Relaxed crystal structures

Ta4B3 (I-43d), relaxed in r2SCAN:
{"group": "I-43d", "cell": {"a": 7.074}, "sites": [["Ta", "16c", 0.059, 0.059, 0.059], ["B", "12a", 0.375, 0, 0.25]]}

Ta4B3 (Cmcm), relaxed in r2SCAN:
{"group": "Cmcm", "cell": {"a": 3.281, "b": 32.948, "c": 3.167}, "sites": [["Ta", "4c", 0, 0.4616, 0.25], ["Ta", "4c", 0, 0.0934, 0.25], ["Ta", "4c", 0, 0.8293, 0.25], ["Ta", "4c", 0, 0.725, 0.25], ["B", "4c", 0, 0.0158, 0.25], ["B", "4c", 0, 0.384, 0.25], ["B", "4c", 0, 0.6474, 0.25]]}

Ta4B3 (Cmcm), no spin, relaxed in r2SCAN:
{"group": "Cmcm", "cell": {"a": 3.283, "b": 32.98, "c": 3.17}, "sites": [["Ta", "4c", 0, 0.4606, 0.25], ["Ta", "4c", 0, 0.0921, 0.25], ["Ta", "4c", 0, 0.3551, 0.25], ["Ta", "4c", 0, 0.7226, 0.25], ["B", "4c", 0, 0.0156, 0.25], ["B", "4c", 0, 0.1686, 0.25], ["B", "4c", 0, 0.7999, 0.25]]}

Ta4B3 (Pmmm), relaxed in r2SCAN:
{"group": "Pmmm", "cell": {"a": 8.73, "b": 11.917, "c": 3.28}, "sites": [["Ta", "1a", 0, 0, 0], ["Ta", "4y", 0.3147, 0.1329, 0], ["Ta", "2m", 0, 0.2646, 0], ["Ta", "2o", 0.5, 0.3691, 0], ["Ta", "2k", 0.1768, 0.5, 0], ["Ta", "1d", 0.5, 0, 0.5], ["Ta", "4z", 0.2497, 0.3167, 0.5], ["B", "2j", 0.212, 0, 0.5], ["B", "4z", 0.1061, 0.1341, 0.5], ["B", "2p", 0.5, 0.2117, 0.5], ["B", "2n", 0, 0.4207, 0.5], ["B", "2l", 0.3913, 0.5, 0.5]]}

Ta4B3 (Cmcm), relaxed in r2SCAN:
{"group": "Cmcm", "cell": {"a": 3.34, "b": 9.018, "c": 11.533}, "sites": [["Ta", "4a", 0, 0, 0], ["Ta", "4c", 0, 1.0075, 0.25], ["Ta", "8f", 0, 0.2965, 0.1102], ["B", "8f", 0, 0.6021, 0.1168], ["B", "4c", 0, 0.7137, 0.25]]}

Ta4B3 (Cm), relaxed in r2SCAN:
{"group": "Cm", "cell": {"a": 33.388, "b": 3.289, "c": 6.291, "beta": 95.41}, "sites": [["Ta", "2a", 0.9404, 0.5, 0.797], ["Ta", "2a", 0.9547, 0.5, 0.3242], ["Ta", "2a", -0.008, 0, 0.015], ["Ta", "2a", 0.0263, 0.5, 0.7044], ["Ta", "2a", 0.0494, 0.5, 0.216], ["Ta", "2a", 0.0838, 0, 0.561], ["Ta", "2a", 0.1212, 0.5, 0.9072], ["Ta", "2a", 0.1354, 0.5, 0.3945], ["Ta", "2a", 0.1835, 0, 0.177], ["Ta", "2a", 0.1839, 0, 0.6853], ["Ta", "2a", 0.2605, 0, 0.4701], ["Ta", "2a", 0.2606, 0, 0.9711], ["Ta", "2a", 0.3153, 0.5, 0.2476], ["Ta", "2a", 0.3152, 0.5, 0.7481], ["Ta", "2a", 0.3922, 0.5, 0.5317], ["Ta", "2a", 0.392, 0.5, 0.0396], ["B", "2a", 0.9724, 0, 0.6056], ["B", "2a", 0.0095, 0, 0.4097], ["B", "2a", 0.0662, 0, 0.938], ["B", "2a", 0.1034, 0, 0.1711], ["B", "2a", 0.208, 0.5, 0.4438], ["B", "2a", 0.2067, 0.5, 0.9425], ["B", "2a", 0.238, 0.5, 0.2083], ["B", "2a", 0.238, 0.5, 0.71], ["B", "2a", 0.3377, 0, 0.5083], ["B", "2a", 0.3378, 0, 1.0098], ["B", "2a", 0.3691, 0, 0.2735], ["B", "2a", 0.3677, 0, 0.7741]]}

Ta4B3 (Pmmn), relaxed in r2SCAN:
{"group": "Pmmn", "origin": 2, "cell": {"a": 3.28, "b": 3.167, "c": 32.915}, "sites": [["Ta", "2a", 0.25, 0.25, 0.0275], ["Ta", "2b", 0.25, 0.75, 0.1043], ["Ta", "2b", 0.25, 0.75, 0.8407], ["Ta", "2a", 0.25, 0.25, 0.7639], ["Ta", "2a", 0.25, 0.25, 0.2912], ["Ta", "2b", 0.25, 0.75, 0.3685], ["Ta", "2b", 0.25, 0.75, 0.5771], ["Ta", "2b", 0.25, 0.75, 0.4738], ["B", "2a", 0.25, 0.25, 0.9499], ["B", "2b", 0.25, 0.75, 0.9183], ["B", "2b", 0.25, 0.75, 0.1819], ["B", "2a", 0.25, 0.25, 0.2136], ["B", "2a", 0.25, 0.25, 0.6861], ["B", "2b", 0.25, 0.75, 0.6547]]}

Ta4B3 (I41/amd), relaxed in r2SCAN:
{"group": "I4_1/amd", "origin": 2, "cell": {"a": 3.224, "c": 65.884}, "sites": [["Ta", "8e", 0, 0.25, 0.4808], ["Ta", "8e", 0, 0.25, 0.9533], ["Ta", "8e", 0, 0.25, 0.0854], ["Ta", "8e", 0, 0.25, 0.6125], ["B", "8e", 0, 0.25, 0.992], ["B", "8e", 0, 0.25, 0.4421], ["B", "8e", 0, 0.25, 0.5738]]}

Ta5B4 (P6/mmm), no spin, relaxed in r2SCAN:
{"group": "P6/mmm", "cell": {"a": 8.709, "c": 3.282}, "sites": [["Ta", "1a", 0, 0, 0], ["Ta", "6l", 0.2099, 0.4198, 0], ["Ta", "3g", 0.5, 0, 0.5], ["B", "6k", 0.2122, 0, 0.5], ["B", "2d", "1/3", "2/3", 0.5]]}

Ta4B3 (Cmcm), relaxed in r2SCAN:
{"group": "Cmcm", "cell": {"a": 8.163, "b": 13.274, "c": 3.172}, "sites": [["Ta", "4c", 0, 0.0845, 0.25], ["Ta", "4c", 0, 0.7384, 0.25], ["Ta", "8g", 0.2035, 0.4039, 0.25], ["B", "4c", 0, 0.539, 0.25], ["B", "8g", 0.2085, 0.2213, 0.25]]}
